Relaxed crystal structures

AgMnF3 (R-3c), relaxed in r2SCAN:
{"group": "R-3c", "cell": {"a": 5.809, "c": 13.82}, "sites": [["Ag", "6a", 0, 0, 0.25], ["Mn", "6b", 0, 0, 0], ["F", "18e", 0.4062, 0, 0.25]]}

AgF3 (C2/c), relaxed in r2SCAN:
{"group": "I2/c", "cell": {"a": 6.272, "b": 5.098, "c": 7.229, "beta": 81.13}, "sites": [["Ag", "4a", 0, 0, 0], ["F", "4e", 0, -0.1764, 0.25], ["F", "8f", 0.1638, 0.2845, 0.0753]]}

AgF4 (Fdd2), relaxed in r2SCAN:
{"group": "Fdd2", "cell": {"a": 9.439, "b": 10.094, "c": 5.628}, "sites": [["Ag", "8a", 0, 0, 0], ["F", "16b", 0.1367, 0.1674, -0.0055], ["F", "16b", -0.1142, 0.0792, 0.2327]]}

NaAgF3 (Cc), relaxed in r2SCAN:
{"group": "Ic", "cell": {"a": 6.272, "b": 5.706, "c": 8.066, "beta": 85.89}, "sites": [["Na", "4a", 0.05, 0.4963, 0.275], ["Ag", "4a", -0.0425, 0.0028, -0.0241], ["F", "4a", -0.0688, -0.1307, 0.2264], ["F", "4a", 0.1037, 0.3176, 0.0283], ["F", "4a", -0.2196, -0.2804, -0.1021]]}

AgCoF3 (Imma), relaxed in r2SCAN:
{"group": "Imma", "cell": {"a": 5.56, "b": 7.794, "c": 5.733}, "sites": [["Ag", "4e", 0, 0.25, 0.4934], ["Co", "4a", 0, 0, 0], ["F", "4e", 0, 0.25, 0.9032], ["F", "8g", 0.25, 0.0511, 0.25]]}

AgFeOF2 (Imma), relaxed in r2SCAN:
{"group": "Imma", "cell": {"a": 5.665, "b": 7.258, "c": 5.764}, "sites": [["Ag", "4e", 0, 0.25, 0.5283], ["Fe", "4a", 0, 0, 0], ["O", "4e", 0, 0.25, 0.9214], ["F", "8g", 0.25, 0.0506, 0.25]]}

AgF3 (C2/c), relaxed in HSE06:
{"group": "I2/c", "cell": {"a": 6.508, "b": 5.391, "c": 7.255, "beta": 83.23}, "sites": [["Ag", "4a", 0, 0, 0], ["F", "4e", 0, -0.1519, 0.25], ["F", "8f", 0.1601, 0.2658, 0.0685]]}
